Relaxed structures from a DFT study of a C dangling bond (backed by three Si, a C adatom over a second-layer C) near the interface of SiO2 on the polar faces of 4H-SiC

They can include metastable forms and reference structures, such as a clean host or a free molecule. Learned potentials proposed many of the starting structures, and made any amorphous part.

A reaction's end (C91H9O63Si120, net moment 1 μB), relaxed in HSE06:
283
Lattice="11.0972 0 0 -0.4268 11.089 0 -0.8096 0.6209 25.9901" pbc="T T T"
C 4.065 4.639 0.512
C 3.174 7.631 0.64
C 7.971 1.053 0.748
C 4.943 1.639 0.662
C 0.977 5.306 0.738
C 6.162 6.868 0.716
C 8.279 9.038 0.716
C 10.857 0.12 0.784
C 1.894 2.388 0.777
C 10.021 3.058 0.808
C 7.04 3.897 0.793
C 9.192 6.074 0.82
C 0.189 8.296 0.82
C 5.313 9.823 0.797
C 2.325 10.568 0.776
Si 3.636 2.904 1.246
Si 2.759 5.858 1.184
Si 5.742 5.135 1.305
Si 4.883 8.092 1.345
Si 7.041 10.333 1.288
Si 1.466 0.668 1.397
Si 6.605 2.182 1.367
Si 0.614 3.585 1.401
Si 8.744 4.326 1.406
Si 7.86 7.327 1.362
Si 1.902 8.825 1.357
Si 9.987 9.506 1.392
Si 4.043 11.049 1.376
Si 9.64 1.372 1.515
Si -0.219 6.591 1.451
C 2.76 5.849 3.135
C 3.63 2.905 3.173
C 5.736 5.118 3.205
C 7.884 7.325 3.244
C 4.887 8.078 3.227
C 1.914 8.811 3.242
C 7.043 10.32 3.205
C 1.476 0.675 3.273
C 9.61 1.396 3.348
C 6.603 2.159 3.251
C 0.627 3.616 3.276
C 8.744 4.364 3.277
C -0.214 6.578 3.302
C 10.006 9.528 3.272
C 4.045 11.043 3.253
Si 2.349 4.132 3.83
Si 4.458 6.346 3.833
Si 6.601 8.578 3.846
Si 6.181 0.437 3.874
Si 3.194 1.185 3.864
Si 0.218 1.902 3.932
Si 8.307 2.641 3.904
Si 5.319 3.394 3.853
Si 10.453 4.851 3.904
Si 7.446 5.601 3.865
Si 1.505 7.078 3.859
Si 9.589 7.811 3.899
Si 3.616 9.313 3.872
Si 0.626 10.032 3.888
Si 8.734 10.759 3.911
C 2.351 4.132 5.739
C 4.467 6.348 5.736
C 6.602 8.572 5.745
C 6.182 0.428 5.766
C 3.193 1.178 5.762
C 0.209 1.904 5.803
C 8.307 2.642 5.783
C 5.324 3.388 5.752
C 10.451 4.857 5.78
C 7.453 5.603 5.756
C 1.502 7.079 5.753
C 9.593 7.815 5.779
C 3.619 9.31 5.762
C 0.63 10.035 5.778
C 8.733 10.766 5.79
Si 1.49 0.673 6.404
Si 9.589 1.407 6.399
Si 6.598 2.15 6.393
Si 3.623 2.899 6.385
Si 0.646 3.635 6.389
Si 8.738 4.37 6.386
Si 5.744 5.115 6.374
Si 2.774 5.851 6.382
Si -0.209 6.586 6.38
Si 7.876 7.334 6.374
Si 4.896 8.073 6.374
Si 1.919 8.805 6.388
Si 10.018 9.541 6.404
Si 7.026 10.286 6.405
Si 4.047 11.033 6.391
C 1.487 0.675 8.289
C 9.587 1.408 8.273
C 6.597 2.144 8.279
C 3.624 2.892 8.275
C 0.649 3.635 8.267
C 8.745 4.368 8.263
C 5.747 5.114 8.261
C 2.773 5.851 8.273
C -0.206 6.592 8.257
C 7.876 7.337 8.252
C 4.9 8.072 8.267
C 1.921 8.807 8.273
C 10.018 9.549 8.286
C 7.027 10.288 8.295
C 4.047 11.029 8.283
Si 7.887 0.926 8.926
Si 4.892 1.66 8.932
Si 1.922 2.405 8.911
Si 10.041 3.125 8.88
Si 7.025 3.872 8.876
Si 4.044 4.614 8.908
Si 1.068 5.356 8.903
Si 9.17 6.113 8.853
Si 6.176 6.841 8.896
Si 3.201 7.576 8.911
Si 0.211 8.319 8.892
Si 8.307 9.051 8.913
Si 5.32 9.793 8.923
Si 2.343 10.533 8.91
Si -0.657 11.279 8.914
C 7.034 3.867 10.747
C 9.175 6.119 10.711
C 7.889 0.928 10.832
C 4.888 1.657 10.847
C 1.924 2.407 10.8
C 10.056 3.116 10.754
C 4.046 4.611 10.802
C 1.071 5.354 10.8
C 6.174 6.838 10.789
C 3.206 7.58 10.813
C 0.21 8.324 10.769
C 8.304 9.046 10.809
C 5.32 9.793 10.825
C 2.339 10.537 10.794
C -0.667 11.29 10.806
Si 8.774 4.376 11.251
Si 1.48 0.684 11.399
Si 6.605 2.163 11.443
Si 0.644 3.624 11.431
Si 5.768 5.1 11.38
Si 2.781 5.853 11.436
Si -0.226 6.596 11.362
Si 7.887 7.298 11.411
Si 1.912 8.816 11.407
Si 10.022 9.553 11.395
Si 7.03 10.285 11.446
Si 9.588 1.439 11.478
Si 3.609 2.902 11.475
Si 4.911 8.071 11.464
Si 4.031 11.008 11.472
C 8.828 4.381 13.033
C 5.782 5.081 13.236
C -0.227 6.595 13.224
C 1.473 0.687 13.254
C 6.59 2.165 13.344
C 0.644 3.621 13.342
C 2.799 5.872 13.337
C 7.894 7.257 13.314
C 1.898 8.823 13.279
C 10.02 9.561 13.262
C 7.026 10.286 13.334
C 3.588 2.914 13.419
C 4.927 8.066 13.404
C 4.021 10.986 13.393
C 9.569 1.469 13.471
Si 10.434 4.875 13.827
Si 9.609 7.81 13.836
Si 3.161 1.153 13.945
Si 8.265 2.854 13.93
Si 5.324 3.409 13.938
Si 7.542 5.427 13.851
Si 4.554 6.308 13.907
Si 1.453 7.103 13.862
Si 0.623 10.057 13.875
Si 8.737 10.777 13.94
Si 6.164 0.431 13.955
Si 0.233 1.895 13.984
Si 2.293 4.195 14.01
Si 6.67 8.534 13.969
Si 3.565 9.229 14.028
C 7.892 4.177 15.271
H 10.322 4.908 15.306
H 1.26 7.145 15.307
O 4.798 6.167 15.536
O 9.557 7.931 15.467
O 0.673 10.232 15.518
O 6.066 0.46 15.572
O 2.959 1.038 15.576
O 0.444 1.685 15.645
O 5.337 3.597 15.578
O 2.041 4.474 15.628
O 7.002 8.562 15.598
O 3.327 8.946 15.644
O 8.751 10.5 15.566
Si 8.504 8.988 16.124
Si 1.536 0.56 16.208
H 7.945 4.221 16.348
Si 5.142 4.909 16.509
Si 6.201 0.743 17.142
H 10.395 1.778 17.086
Si 2.374 5.144 17.075
O 2.403 6.76 17.06
Si 3.058 8.246 17.099
O 7.431 1.762 17.345
O 3.854 4.623 17.439
O 6.244 5.248 17.638
O 4.867 1.452 17.74
O 8.762 8.929 17.69
O 4.509 8.173 17.796
O 6.039 10.393 17.847
O 1.223 11.499 17.809
O 10.007 1.536 17.935
O 2.066 9.101 18.049
O 1.471 4.585 18.296
Si 8.601 2.144 18.389
O 8.705 3.767 18.506
Si 5.558 9.059 18.631
O 8.933 6.47 18.711
Si 8.381 7.979 18.934
Si 1.467 10.322 18.926
O 6.77 8.07 19.03
Si 4.527 2.211 19.134
Si 5.851 5.027 19.236
O 2.966 2.607 19.254
O 5.455 3.477 19.412
Si 8.677 5.062 19.482
Si 1.863 3.716 19.624
O 0.058 10.023 19.646
H 4.816 5.937 19.713
O 8.18 1.45 19.786
O 4.853 9.553 19.984
O 7.197 5.215 20.116
O 0.512 3.013 20.172
O 2.5 10.65 20.152
O 4.935 1.162 20.281
O 9.041 8.588 20.261
O 9.761 4.842 20.651
Si 4.048 10.761 20.665
O 2.421 4.662 20.847
Si 10.089 9.682 20.81
Si 8.677 1.156 21.286
Si -0.52 3.595 21.288
O 9.246 10.966 21.317
O 9.547 2.45 21.741
O 1.062 6.695 21.762
O -0.232 9.008 22.062
O 7.349 0.933 22.207
Si 1.66 5.241 22.162
O 4.519 10.679 22.215
O 0.417 4.214 22.476
Si 0.207 7.634 22.764
Si 5.623 11.525 23.063
O 9.986 6.793 23.227
O 2.547 5.482 23.496
O 5.224 1.565 23.842
O 1.161 7.924 24.045
O 8.842 4.468 24.133
O 4.14 3.704 24.249
O 9.764 2.04 24.345
O 5.078 6.004 24.325
O 3.942 8.197 24.29
O 6.684 8.252 24.309
O 6.168 10.652 24.297
O 2.633 1.593 24.39
O 2.385 10.126 24.355
O 8.715 10.388 24.364
O 0.005 11.257 24.359
Si 9.602 5.882 24.497
Si 3.686 5.177 24.612
Si 4.09 2.207 24.767
Si 5.323 7.523 24.84
Si 2.447 8.572 24.78
Si 7.319 9.682 24.852
Si 1.505 11.332 24.925
Si 9.638 11.637 24.913
Si 8.804 3.129 25.075
O -0.088 5.675 25.316
O 7.453 2.151 25.362
O 8.565 6.769 25.378
H 1.002 3.017 25.673
H 6.261 4.504 25.69
H -0.641 8.872 25.716
H 4.475 10.456 25.694
